Relaxed structures from a DFT study of these cases:
- an O vacancy near the interface of amorphous SiO2 on amorphous InGaZnO4
- an O vacancy with added F near the interface of amorphous SiO2 on amorphous InGaZnO4

They can include metastable forms and reference structures, such as a clean host or a free molecule. Learned potentials proposed many of the starting structures, and made any amorphous part.

A periodic cell (FGa20In20O149Si35Zn20, charge +1), relaxed in HSE06:
245
Lattice="11 0 0 0 11 0 0 0 26.3236" pbc="T T T"
O 4.725 10.335 0.045
Si 9.298 10.102 0.079
O 7.606 9.997 0.173
O 9.752 0.57 0.393
O 6.7 1.927 0.428
Zn 0.445 5.832 0.549
O 1.547 7.52 0.524
Zn 8.831 2.163 0.565
O 4.627 3.797 0.58
Ga 6.251 0.185 0.706
O 2.146 2.526 0.715
O 2.096 10.46 0.823
In 5.384 5.833 0.92
O 9.544 6.072 0.993
O 6.659 7.473 1.108
O 9.988 9.077 1.159
In 8.626 7.617 1.874
Ga 0.905 8.773 1.894
Zn 3 3.899 1.96
O 9.059 3.276 2.123
In 1.891 1.044 2.181
O 1.065 4.782 2.173
O 6.014 10.834 2.472
O 4.3 5.466 2.681
Zn 4.574 9.447 2.681
Ga 10.684 3.668 2.823
O 2.677 8.512 2.84
O 10.947 7.553 3.102
O 5.965 2.905 3.183
O 0.702 10.293 3.151
O 0.45 2.073 3.303
O 3.131 2.542 3.409
Zn 7.831 2.594 3.398
O 3.482 10.977 3.363
O 8.137 8.591 3.632
Zn 3.644 7.046 3.738
Ga 5.54 4.574 3.798
Zn 0.806 5.965 3.845
Zn 7.428 10.369 3.78
O 6.992 5.698 3.909
In 5.007 1.267 4.013
O 8.527 0.941 4.152
O 5.098 8.301 4.242
Ga 2.217 9.888 4.153
O 10.306 4.634 4.421
In 10.599 0.666 4.592
Zn 6.824 7.489 4.799
In 9.931 8.24 4.779
O 2.381 6.229 4.96
Ga 2.476 2.212 5.118
O 6.222 10.98 5.244
O 1.652 0.573 5.426
In 8.383 5.019 5.357
O 4.749 4.636 5.453
O 7.292 3.254 5.562
O 2.561 9.091 5.729
O 10.079 10.006 5.729
O 4.136 1.832 5.907
O 8.597 7.011 5.856
Zn 5.075 9.449 5.906
O 1.754 3.642 6.024
O 10.099 1.932 6.229
Zn 10.823 3.736 6.187
Ga 3.08 4.948 6.245
O 0.188 7.19 6.159
In 7.92 1.301 6.253
Ga 1.938 7.558 6.501
Ga 5.616 3.59 6.762
O 6.2 8.043 6.862
O 9.463 4.845 7.274
In 2.025 10.558 7.29
O 3.131 6.44 7.411
O 6.128 1.913 7.511
Ga 9.97 6.714 7.485
O 4.229 10.204 7.523
Zn 9.885 10.002 7.646
Ga 4.517 1.032 7.671
O 6.543 4.964 7.693
O 3.874 3.938 7.755
O 7.878 10.705 7.767
Zn 5.28 6.566 7.868
Ga 7.439 8.849 7.95
Zn 10.487 1.791 8.23
O 1.683 8.666 8.245
O 8.578 2.257 8.326
O 9.178 8.243 8.256
O 0.298 0.035 8.407
O 2.794 1.301 8.422
Ga 7.95 4.028 8.556
Ga 2.542 3.108 8.675
O 0.697 3.321 8.826
O 0.341 6.235 8.783
Ga 7.057 1.204 9.128
In 2.266 6.99 9.416
O 4.471 7.574 9.392
O 5.178 0.66 9.59
Ga 10.777 4.732 9.637
In 4.783 9.607 9.64
O 6.824 8.902 9.693
O 6.795 3.092 9.855
O 8.928 4.892 9.9
Zn 0.958 9.6 9.959
O 3.349 3.12 10.44
O 7.773 0.517 10.706
Zn 5.218 3.796 10.71
O 2.948 10.074 10.719
O 3.286 5.802 10.81
In 3.176 1.088 10.913
In 8.405 9.484 10.903
O 10.354 10.2 10.861
O 6.157 5.612 10.999
Ga 4.806 6.812 11.095
O 1.39 8.007 11.159
Ga 7.974 5.65 11.349
O 9.852 2.363 11.39
O 0.44 4.944 11.357
In 7.83 2.418 11.574
Zn 2.301 4.348 11.594
O 8.923 7.166 11.733
Ga 10.653 0.77 11.801
O 1.343 1.472 11.937
O 4.766 8.4 12.062
O 5.852 2.553 12.332
In 0.162 6.875 12.394
Zn 10.304 3.846 12.604
O 8.077 4.292 12.628
In 2.714 8.849 12.743
O 7.615 9.406 12.828
O 3.674 1.245 12.995
O 9.965 0.025 13.421
F 4.438 5.741 13.362
O 5.969 0.101 13.479
Si 5.191 1.53 13.469
O 2.439 4.155 13.526
O 2.129 6.843 13.521
Ga 5.788 9.147 13.49
Zn 8.529 7.844 13.601
O 10.312 5.501 13.739
O 10.402 8.363 13.706
Zn 7.947 0.107 13.757
O 1.394 10.092 13.762
In 1.919 2.023 13.937
O 10.882 2.682 14.112
Si 2.986 5.589 14.077
O 8.257 1.999 14.18
Si 10.861 9.844 14.158
In 6.844 3.69 14.336
O 6.69 7.774 14.482
O 4.134 9.217 14.482
O 5.357 2.373 14.805
Si 9.591 2.464 15.033
Si 9.803 5.416 15.251
O 6.34 5.274 15.394
O 9.068 3.963 15.509
O 8.664 6.565 15.473
O 3.282 5.641 15.643
Si 7.01 6.678 15.64
O 10.375 9.984 15.714
O 2.164 1.938 15.904
Si 4.125 9.664 16.059
O 0.058 5.561 16.217
O 5.449 10.579 16.242
O 9.875 1.506 16.28
O 2.806 10.462 16.502
O 7.946 10.81 16.503
Si 9.559 10.966 16.698
O 4.307 8.413 17.046
Si 2.5 0.951 17.103
O 4.411 3.727 17.092
Si 3.548 5.074 17.135
O 6.658 7.229 17.102
Si 6.534 0.187 17.256
O 6.324 1.785 17.428
Si 0.568 5.447 17.733
O 2.071 4.855 17.78
Si 5.268 7.447 17.906
O 3.798 1.383 17.988
Si 4.957 2.501 17.973
O 4.407 6.096 18.052
O 1.284 0.894 18.163
O 9.974 10.694 18.218
O 0.544 6.959 18.31
O 10.54 4.508 18.548
O 6.454 10.519 18.723
Si 10.977 0.668 19.054
O 10.118 2.014 19.298
O 5.749 8.07 19.325
O 5.316 3.05 19.453
O 2.574 8.094 19.605
Si 1.132 7.37 19.745
Si 10.325 3.519 19.806
Si 5.852 9.596 19.899
O 4.32 9.937 20.311
O 0.373 0.017 20.462
O 3.104 4.003 20.484
O 0.152 8.393 20.517
O 1.319 6.017 20.59
O 0.638 3.505 20.73
Si 4.682 3.82 20.708
O 9.064 4.021 20.699
O 5.275 5.317 20.891
Si 3.324 8.797 20.864
Si 1.753 4.57 21.129
O 6.698 9.786 21.249
Si 0.626 9.707 21.352
O 4.054 7.628 21.721
O 2.187 9.529 21.747
O 4.932 2.975 22.055
Si 5.015 6.383 22.077
Si 8.788 3.942 22.289
O 6.469 6.954 22.429
O 7.505 3.024 22.579
O 1.895 4.737 22.72
O 10.818 9.829 22.72
O 8.894 8.038 22.826
Si 6.74 10.36 22.779
O 6.055 0.817 22.908
Si 6.079 2.413 23.032
O 10.133 3.415 23.006
O 8.532 5.409 22.973
O 8.322 10.601 23.075
Si 7.857 6.872 23.204
O 4.358 5.564 23.338
Si 9.42 9.473 23.395
O 6.09 9.354 23.836
Si 2.91 5.072 23.911
O 5.739 2.877 24.547
Si 10.546 3.467 24.57
O 0.711 2.383 24.827
O 2.956 3.706 24.793
O 2.365 6.354 24.753
O 7.594 6.914 24.813
O 9.661 9.419 24.982
O 2.948 0.935 25.116
O 2.809 9.107 25.079
O 10.872 4.958 25.159
O 9.111 3.21 25.319
Si 2.22 2.384 25.422
In 6.203 8.452 25.621
In 8.688 5.284 25.66
Si 2.747 7.601 25.716
Si 3.129 10.497 25.891
Si 5.925 3.238 26.107
O 4.301 7.318 26.195
O 6.852 4.577 26.317
